Relaxed surfaces of KZnF3 (P63/mmc)

Miller indices refer to the conventional cell with roughly a = 5.8 Å, c = 14.3 Å. A slab's termination, or an adsorbate's site, needn't be the most stable one. Unless it was free, the lattice is the bulk crystal's, which may come from another functional.

A (0001) slab (36 F, 12 K and 12 Zn atoms), relaxed in r2SCAN with the first 22 atoms held:
60
Lattice="5.7724 0 0 0 9.9981 0 0 0 29.8405" pbc="T T F"
Zn 0 3.333 12.71
Zn 2.886 8.332 12.71
K 2.886 1.666 13.516
K 0 6.665 13.516
F 0 1.649 13.759
F 1.458 4.175 13.759
F 4.314 4.175 13.759
F 2.886 6.648 13.759
F 1.428 9.174 13.759
F 4.345 9.174 13.759
Zn 0 0 14.92
Zn 2.886 4.999 14.92
F 1.428 0.824 16.081
F 4.345 0.824 16.081
F 2.886 3.35 16.081
F 1.458 5.823 16.081
F 4.314 5.823 16.081
F 0 8.349 16.081
K 0 3.333 16.324
K 2.886 8.332 16.324
Zn 2.886 1.666 17.13
Zn 0 6.665 17.13
Zn 0 9.712 8.332
F 1.603 8.907 8.411
F 4.169 8.907 8.411
F 0 1.421 8.984
F 1.444 3.966 9.014
F 4.329 3.966 9.014
K 0 6.18 9.035
F 2.886 6.531 9.08
K 2.886 1.897 9.275
Zn 2.886 8.178 9.927
Zn 0 3.268 10.002
K 2.886 4.925 11.114
F 2.886 9.831 11.064
F 1.323 2.442 11.401
F 4.449 2.442 11.401
F 0 4.86 11.399
F 1.498 7.653 11.373
F 4.275 7.653 11.373
K 0 0.021 11.604
K 2.886 4.978 18.236
F 2.886 0.139 18.442
F 1.563 2.557 18.439
F 4.209 2.557 18.439
F 1.388 7.344 18.467
F 4.384 7.344 18.467
K 0 0.074 18.727
F 0 5.166 18.777
Zn 2.886 1.731 19.839
Zn 0 6.819 19.913
K 0 3.102 20.566
F 1.442 1.033 20.826
F 4.33 1.033 20.826
F 0 8.466 20.761
K 2.886 8.817 20.805
F 2.886 3.578 20.857
F 1.283 6.09 21.429
F 4.489 6.09 21.429
Zn 2.886 5.285 21.509

A (0001) slab (72 F, 24 K and 24 Zn atoms), relaxed in r2SCAN with the first 22 atoms held:
120
Lattice="5.7724 0 0 0 9.9981 0 0 0 44.1211" pbc="T T F"
Zn 2.886 1.666 19.851
Zn 0 6.665 19.851
K 0 3.333 20.656
K 2.886 8.332 20.656
F 1.428 0.824 20.9
F 4.345 0.824 20.9
F 2.886 3.35 20.9
F 1.458 5.823 20.9
F 4.314 5.823 20.9
F 0 8.349 20.9
Zn 0 0 22.061
Zn 2.886 4.999 22.061
F 0 1.649 23.221
F 1.458 4.175 23.221
F 4.314 4.175 23.221
F 2.886 6.648 23.221
F 1.428 9.174 23.221
F 4.345 9.174 23.221
K 2.886 1.666 23.465
K 0 6.665 23.465
Zn 0 3.333 24.27
Zn 2.886 8.332 24.27
F 1.597 8.82 8.32
F 4.175 8.82 8.32
Zn 0 9.642 8.33
F 1.434 3.874 9.042
F 4.338 3.874 9.042
K 0 6.092 8.999
F 2.886 6.435 9.03
F 0 1.306 9.101
K 2.886 1.831 9.305
Zn 2.886 8.101 9.831
Zn 0 3.195 10.059
F 2.886 9.758 10.933
K 2.886 4.877 11.103
F 1.497 7.592 11.307
F 4.276 7.592 11.307
F 0 4.812 11.414
F 1.325 2.403 11.476
F 4.448 2.403 11.476
K 0 0.01 11.606
Zn 2.886 8.313 12.604
Zn 0 3.311 12.769
K 0 6.618 13.449
K 2.886 1.708 13.641
F 1.461 9.244 13.667
F 4.311 9.244 13.667
F 1.457 4.177 13.792
F 4.315 4.177 13.792
F 2.886 6.7 13.776
F 0 1.676 13.91
Zn 2.886 5.004 14.91
Zn 0 9.956 14.927
F 0 8.255 15.958
F 1.434 0.726 16.121
F 4.339 0.726 16.121
F 2.886 3.286 16.051
F 1.473 5.78 16.114
F 4.299 5.78 16.114
K 0 3.314 16.332
K 2.886 8.292 16.305
Zn 2.886 1.63 17.137
Zn 0 6.638 17.123
F 2.886 0.1 18.518
F 1.542 2.43 18.484
F 4.23 2.43 18.484
K 2.886 4.982 18.484
F 0 5.106 18.507
F 1.333 7.443 18.473
F 4.439 7.443 18.473
K 0 9.987 18.505
K 0 0.017 25.637
F 1.344 2.569 25.637
F 4.429 2.569 25.637
F 0 4.899 25.604
K 2.886 5.01 25.616
F 1.553 7.554 25.648
F 4.22 7.554 25.648
F 2.886 9.891 25.614
Zn 0 3.369 26.985
Zn 2.886 8.359 26.999
K 2.886 1.685 27.789
K 0 6.705 27.816
F 1.453 4.273 28
F 4.32 4.273 28
F 1.413 9.217 28.007
F 4.36 9.217 28.007
F 0 1.713 28.07
F 2.886 6.742 28.163
Zn 2.886 5.041 29.194
Zn 0 9.993 29.212
F 2.886 3.323 30.211
F 1.429 0.822 30.33
F 4.344 0.822 30.33
F 0 8.297 30.345
K 0 3.291 30.48
F 1.425 5.753 30.455
F 4.347 5.753 30.455
K 2.886 8.379 30.672
Zn 2.886 1.689 31.352
Zn 0 6.684 31.517
K 2.886 4.989 32.515
F 1.561 2.597 32.645
F 4.211 2.597 32.645
F 2.886 0.187 32.707
F 1.389 7.406 32.814
F 4.383 7.406 32.814
K 0 0.122 33.018
F 0 5.239 33.188
Zn 2.886 1.804 34.062
Zn 0 6.896 34.29
K 0 3.168 34.816
F 2.886 3.693 35.02
F 1.452 1.125 35.079
F 4.321 1.125 35.079
F 0 8.562 35.091
K 2.886 8.905 35.122
Zn 2.886 5.355 35.791
F 1.289 6.177 35.802
F 4.484 6.177 35.802

A (11-23) slab (90 F, 30 K and 30 Zn atoms), relaxed in r2SCAN with the first 57 atoms held:
150
Lattice="9.9981 0 0 4.999 16.7004 0 0 0 27.8116" pbc="T T F"
F 7.556 9.958 12.014
K 11.664 12.507 11.988
K 4.999 1.556 12.099
F 10.113 1.556 12.099
F 5.823 4.357 12.127
F 10.822 4.373 12.101
F 11.647 7.098 12.084
F 6.648 12.715 12.114
F 5.823 15.441 12.097
F 10.822 15.456 12.071
K 6.665 7.306 12.21
F 12.555 9.855 12.184
Zn 3.333 7.995 12.628
Zn 4.999 13.708 12.716
Zn 1.666 2.72 12.804
F 2.442 0.86 13.248
K 8.332 3.409 13.222
F 3.35 3.617 13.348
F 4.175 6.342 13.331
F 9.174 6.358 13.305
F 4.884 9.158 13.333
K 9.998 9.158 13.333
F 4.175 11.975 13.335
F 13.348 14.7 13.318
F 7.441 0.757 13.418
F 9.174 11.959 13.361
K 8.332 14.908 13.444
Zn 4.999 4.609 13.95
Zn 11.664 15.597 13.862
Zn 3.333 10.322 14.038
F 2.557 8.462 14.482
K 6.665 11.011 14.456
F 5.823 13.96 14.539
F 5.114 0.06 14.567
K 9.998 0.06 14.567
F 5.823 2.876 14.569
F 10.822 2.86 14.595
F 6.648 5.602 14.552
F 11.647 11.219 14.582
F 10.822 13.944 14.565
K 11.664 5.81 14.678
F 7.556 8.359 14.652
Zn 8.332 6.499 15.096
Zn 9.998 12.211 15.184
Zn 6.665 1.223 15.272
K 3.333 1.912 15.69
F 12.44 16.064 15.716
F 8.349 2.12 15.816
F 9.174 4.846 15.799
F 4.175 4.862 15.773
K 4.999 7.662 15.801
F 9.883 7.662 15.801
F 4.175 10.463 15.829
F 9.174 10.478 15.803
F 8.349 13.204 15.786
K 13.331 13.412 15.912
F 7.441 15.961 15.886
F 5.824 0.866 7.313
F 12.082 14.156 7.271
F 1.882 3.358 7.883
Zn 11.498 15.82 7.955
F 4.824 13.982 8.124
Zn 2.256 5.081 8.232
F 3.507 6.377 8.177
K 3.49 1.231 8.449
K 9.954 12.181 8.435
F 9.597 15.106 8.359
F 7.564 3.59 8.477
K 8.423 6.702 8.549
F 9.374 9.254 8.458
F 7.993 0.354 8.629
F 4.143 9.153 8.593
Zn 6.681 1.848 8.855
Zn 13.24 13.431 8.88
Zn 4.995 7.606 9.12
F 12.355 11.813 9.315
F 10.895 5.647 9.447
F 5.105 3.11 9.527
F 5.941 5.919 9.465
F 6.737 8.464 9.621
K 11.769 9.196 9.702
F 7.575 11.41 9.724
K 6.688 13.907 9.694
K 9.834 3.036 9.767
F 11.858 14.644 9.768
F 5.594 0.402 9.891
Zn 8.36 9.545 10.083
Zn 6.647 4.217 10.257
Zn 9.944 15.24 10.318
F 8.039 16.134 10.527
F 2.312 2.151 10.828
F 7.416 2.374 10.761
F 8.389 5.111 10.789
F 9.225 7.798 10.821
F 4.223 13.433 10.824
F 9.18 13.495 10.798
F 4.148 7.561 10.886
K 5.007 10.687 10.901
F 9.891 10.716 10.851
K 3.433 5.025 11.133
K 13.24 16.376 11.179
Zn 1.679 0.367 11.539
Zn 9.999 6.132 11.539
Zn 8.334 11.801 11.631
Zn 6.69 14.104 16.373
Zn 9.965 3.136 16.471
Zn 8.335 8.844 16.532
F 1.69 4.027 16.901
K 6.511 4.288 16.911
F 7.523 6.841 16.928
F 6.566 9.635 16.853
F 5.81 12.443 16.888
F 10.905 12.538 16.916
F 0.804 1.43 16.95
F 5.812 1.602 16.959
F 2.615 6.781 17.015
F 5.1 15.313 16.951
K 11.665 9.772 17.445
K 9.9 15.205 17.489
Zn 3.3 4.962 17.617
Zn 5.038 10.704 17.711
Zn 6.593 16.438 17.854
F 3.283 0.782 18.243
F 13.436 11.726 18.219
F 7.311 14.596 18.231
K 8.238 0.048 18.32
F 4.133 3.296 18.307
F 4.354 8.827 18.26
F 8.997 8.96 18.311
F 9.223 3.622 18.426
F 4.85 6.119 18.425
K 10.141 6.606 18.392
K 8.588 11.699 18.637
F 12.742 14.277 18.569
Zn 5.026 1.659 18.776
Zn 3.313 7.28 18.899
Zn 11.627 12.749 18.879
F 2.398 5.337 19.326
K 6.731 8.294 19.339
F 6.121 10.961 19.314
K 5.115 13.495 19.341
F 0.613 0.233 19.428
K 1.653 2.65 19.368
F 10.026 13.679 19.401
F 5.915 0.235 19.469
F 6.606 2.984 19.474
F 10.993 11.1 19.466
F 11.841 8.101 19.584
Zn 7.887 4.245 19.66
F 8.164 5.934 20.149
